Relaxed structures from a DFT study of the Al-terminated θ-CuAl2(110) / 4 atomic planes of bcc W(110) / Al-terminated θ-CuAl2(110) junction

They can include metastable forms and reference structures, such as a clean host or a free molecule. Learned potentials proposed many of the starting structures, and made any amorphous part.

One of the parted halves (Al44Cu26W44), relaxed in r2SCAN with the first 28 atoms held:
114
Lattice="8.3158 0 0 0.3201 9.6617 0 0 0 47" pbc="T T F"
Al 2.627 1.317 6.5
Al 6.865 3.732 6.5
Al 2.787 6.148 6.5
Al 7.025 8.563 6.5
Cu 0.508 0.109 7.279
Cu 6.785 1.317 7.287
Cu 4.746 2.525 7.279
Cu 2.707 3.732 7.287
Cu 0.668 4.94 7.279
Cu 6.945 6.148 7.287
Cu 4.906 7.356 7.279
Cu 2.867 8.563 7.287
Al 4.666 0.109 8.066
Al 0.588 2.525 8.066
Al 4.826 4.94 8.066
Al 0.748 7.356 8.066
Al 7.411 0.049 9.415
Al 1.92 0.169 9.415
Al 3.333 2.465 9.415
Al 6.158 2.585 9.415
Al 7.571 4.88 9.415
Al 2.08 5 9.415
Al 3.493 7.295 9.415
Al 6.318 7.416 9.415
Al 4.666 0.109 10.765
Al 0.588 2.525 10.765
Al 4.826 4.94 10.765
Al 0.748 7.356 10.765
Cu 0.511 0.088 11.493
Cu 6.776 1.292 11.504
Cu 4.744 2.527 11.519
Cu 2.695 3.757 11.521
Cu 2.881 8.554 11.513
Cu 0.66 4.946 11.556
Cu 6.951 6.15 11.565
Cu 4.929 7.383 11.57
Al 2.604 1.323 12.25
Al 6.862 3.697 12.324
Al 2.773 6.157 12.368
Al 7.074 8.581 12.447
Al 8.218 1.304 13.615
Al 4.076 3.68 13.604
Al 5.494 6.156 13.62
Al 1.452 8.53 13.605
Al 5.522 1.371 13.688
Al 1.227 3.594 13.663
Al 8.338 6.185 13.732
Al 4.27 8.76 13.656
Al 2.764 1.42 14.904
Al 6.803 3.53 15.082
Al 2.488 6.329 15.203
Al 7.419 8.721 15.245
Cu 4.673 4.942 15.569
Cu 2.675 3.657 15.683
Cu 4.765 7.454 15.723
Cu 2.683 8.852 15.675
Cu 4.912 0.302 15.849
Cu 0.559 4.818 15.794
Cu 6.842 6.189 15.755
Cu 2.985 1.002 17.383
Al 6.653 1.509 17.382
Al 1.102 2.749 17.391
Al 4.372 3.176 17.486
Cu 7.174 4.14 17.484
Al 0.893 9.443 17.463
Cu 2.327 5.149 17.599
Al 8.434 6.577 17.581
Al 6.104 8.422 17.612
Al 5.232 5.833 17.708
Al 3.103 7.649 17.675
W 5.119 0.758 19.582
W 8.214 1.632 19.614
W 2.895 2.519 19.665
W 5.973 3.383 19.665
W 0.703 4.28 19.677
W 6.872 6.021 19.739
W 1.603 6.906 19.732
W 7.726 8.655 19.677
W 2.461 9.536 19.704
W 3.774 5.123 19.754
W 4.671 7.757 19.767
W 6.68 1.188 21.84
W 3.64 0.317 21.864
W 1.419 2.067 21.862
W 4.467 2.932 21.874
W 7.531 3.809 21.872
W 2.257 4.697 21.899
W 5.333 5.565 21.914
W 8.378 6.456 21.909
W 3.115 7.336 21.92
W 6.175 8.226 21.896
W 0.905 9.103 21.883
W 5.163 0.752 24.097
W 8.209 1.627 24.096
W 2.949 2.503 24.1
W 6.003 3.377 24.104
W 0.736 4.258 24.109
W 3.793 5.136 24.119
W 6.847 6.017 24.118
W 1.587 6.9 24.123
W 4.644 7.78 24.118
W 7.696 8.66 24.109
W 2.431 9.539 24.106
W 3.636 0.315 26.234
W 6.687 1.189 26.231
W 1.422 2.065 26.234
W 4.482 2.943 26.237
W 7.528 3.82 26.239
W 2.271 4.697 26.243
W 5.323 5.579 26.245
W 8.375 6.457 26.247
W 3.111 7.339 26.246
W 6.166 8.218 26.242
W 0.899 9.096 26.239

One of the parted halves (Al40Cu24), relaxed in r2SCAN with the first 28 atoms held:
64
Lattice="8.3158 0 0 0.3201 9.6617 0 0 0 47" pbc="T T F"
Al 5.84 1.66 35.205
Al 1.762 4.075 35.205
Al 6 6.491 35.205
Al 1.922 8.906 35.205
Al 0.27 1.6 36.555
Al 3.095 1.72 36.555
Al 4.508 4.015 36.555
Al 7.333 4.136 36.555
Al 0.43 6.431 36.555
Al 3.255 6.551 36.555
Al 4.668 8.846 36.555
Al 7.493 8.966 36.555
Al 5.84 1.66 37.905
Al 1.762 4.075 37.905
Al 6 6.491 37.905
Al 1.922 8.906 37.905
Cu 3.721 0.452 38.683
Cu 1.682 1.66 38.692
Cu 7.959 2.868 38.683
Cu 5.92 4.075 38.692
Cu 3.881 5.283 38.683
Cu 1.842 6.491 38.692
Cu 8.119 7.698 38.683
Cu 6.08 8.906 38.692
Al 7.879 0.452 39.471
Al 3.801 2.868 39.471
Al 8.039 5.283 39.471
Al 3.961 7.698 39.471
Al 5.839 1.658 29.693
Al 1.761 4.073 29.692
Al 5.999 6.489 29.692
Al 1.921 8.904 29.691
Cu 3.72 0.45 30.202
Cu 1.681 1.658 30.212
Cu 7.958 2.865 30.202
Cu 5.919 4.073 30.212
Cu 3.88 5.281 30.202
Cu 1.841 6.489 30.212
Cu 8.118 7.696 30.202
Cu 6.079 8.904 30.213
Al 7.878 0.45 30.915
Al 3.799 2.866 30.916
Al 8.038 5.281 30.915
Al 3.959 7.697 30.915
Al 2.318 0.406 32.325
Al 5.123 0.497 32.325
Al 6.556 2.821 32.325
Al 1.045 2.912 32.325
Al 2.478 5.237 32.325
Al 5.283 5.327 32.325
Al 1.205 7.743 32.324
Al 6.716 7.652 32.325
Al 7.879 0.452 33.635
Al 3.801 2.867 33.635
Al 8.039 5.283 33.634
Al 3.961 7.698 33.634
Cu 3.721 0.452 34.449
Cu 1.682 1.66 34.431
Cu 7.959 2.868 34.449
Cu 5.92 4.075 34.431
Cu 3.881 5.283 34.449
Cu 1.842 6.491 34.431
Cu 8.119 7.698 34.449
Cu 6.08 8.906 34.431
